Relaxed structures: Fm-3m Li2Se(110) on Pm-3m BaSnO3(110)

1 cell of Li2Se(110) on 1 of BaSnO3(110), with [1-10] along [001]; the film is strained by −2.1% and −2.1% in the plane and +0.9% along its normal. The learned potential PET-MAD placed the film on the substrate, for up to three pairs of terminations. DFT then relaxed up to 6 Å on each side of the interface, with the rest of the substrate held and the rest of the film rigid, and the same atoms of each slab alone.

The interface (7 Ba, 18 Li, 21 O, 9 Se and 7 Sn atoms), relaxed in r2SCAN+rVV10:
62
Lattice="4.1233 0 0 0 5.8312 0 0 0 51.84" pbc="T T F"
O 2.063 4.471 6.648
Ba 0.001 5.684 7.657
O 0.001 2.621 7.8
Sn 2.063 2.974 7.897
O 2.062 1.304 9.096
O 2.058 4.23 9.468
O 4.123 0.017 10.727
Sn 2.061 5.826 10.731
Ba 4.121 2.889 10.778
O 2.062 1.458 12.2
O 2.062 4.373 12.2
Ba 0 0 13.658
O 0 2.916 13.658
Sn 2.062 2.916 13.658
O 2.062 1.458 15.116
O 2.062 4.373 15.116
O 0 0 16.574
Sn 2.062 0 16.574
Ba 0 2.916 16.574
O 2.062 1.458 18.032
O 2.062 4.373 18.032
Ba 0 0 19.489
O 0 2.916 19.489
Sn 2.062 2.916 19.489
O 2.062 1.458 20.947
O 2.062 4.373 20.947
O 0 0.018 22.386
Ba 0 2.901 22.372
Sn 2.062 5.824 22.407
O 2.062 4.301 23.759
O 2.062 1.287 24.041
O 0 2.814 25.084
Sn 2.062 2.929 25.252
Ba 0 5.664 25.37
O 2.063 4.24 26.719
Se 0.005 1.306 28.191
Li 2.066 2.927 28.201
Li 2.065 5.519 28.184
Li 0.004 5.684 30.347
Li 0.004 2.724 30.354
Se 2.066 4.207 30.386
Se 0.004 1.284 32.491
Li 2.066 2.753 32.497
Li 2.066 5.645 32.497
Li 0.005 2.729 34.624
Se 2.066 4.199 34.623
Li 0.003 5.668 34.622
Se 0.004 1.283 36.747
Li 2.064 2.752 36.747
Li 2.067 5.645 36.748
Li 0.005 2.729 38.873
Se 2.066 4.199 38.872
Li 0.003 5.668 38.871
Se 0.005 1.283 40.968
Li 2.067 2.749 40.984
Li 2.067 5.649 40.985
Li 0.007 2.705 43.101
Se 2.068 4.199 43.133
Li 0.002 5.692 43.102
Li 2.068 2.603 45.106
Li 2.069 5.792 45.112
Se 0.007 1.282 45.221

The strained slab of Fm-3m Li2Se(110) alone (18 Li and 9 Se atoms), relaxed in r2SCAN+rVV10:
27
Lattice="4.1233 0 0 0 5.8312 0 0 0 30.24" pbc="T T F"
Se 0.007 1.261 6.649
Li 2.067 2.585 6.768
Li 2.068 5.769 6.764
Se 2.065 4.177 8.737
Li 0.006 2.685 8.763
Li 0.003 5.669 8.764
Se 0.003 1.261 10.898
Li 2.064 2.729 10.884
Li 2.065 5.623 10.882
Li 0.003 2.707 12.994
Se 2.063 4.176 12.993
Li 0 5.645 12.992
Se 0.002 1.26 15.117
Li 2.062 2.73 15.117
Li 2.065 5.622 15.118
Li 0.003 2.707 17.242
Se 2.063 4.176 17.242
Li 0 5.645 17.241
Se 0.003 1.26 19.338
Li 2.065 2.727 19.354
Li 2.065 5.627 19.355
Li 0.004 2.682 21.471
Se 2.066 4.176 21.503
Li 0 5.67 21.472
Li 2.065 2.58 23.476
Li 2.067 5.769 23.482
Se 0.004 1.26 23.591
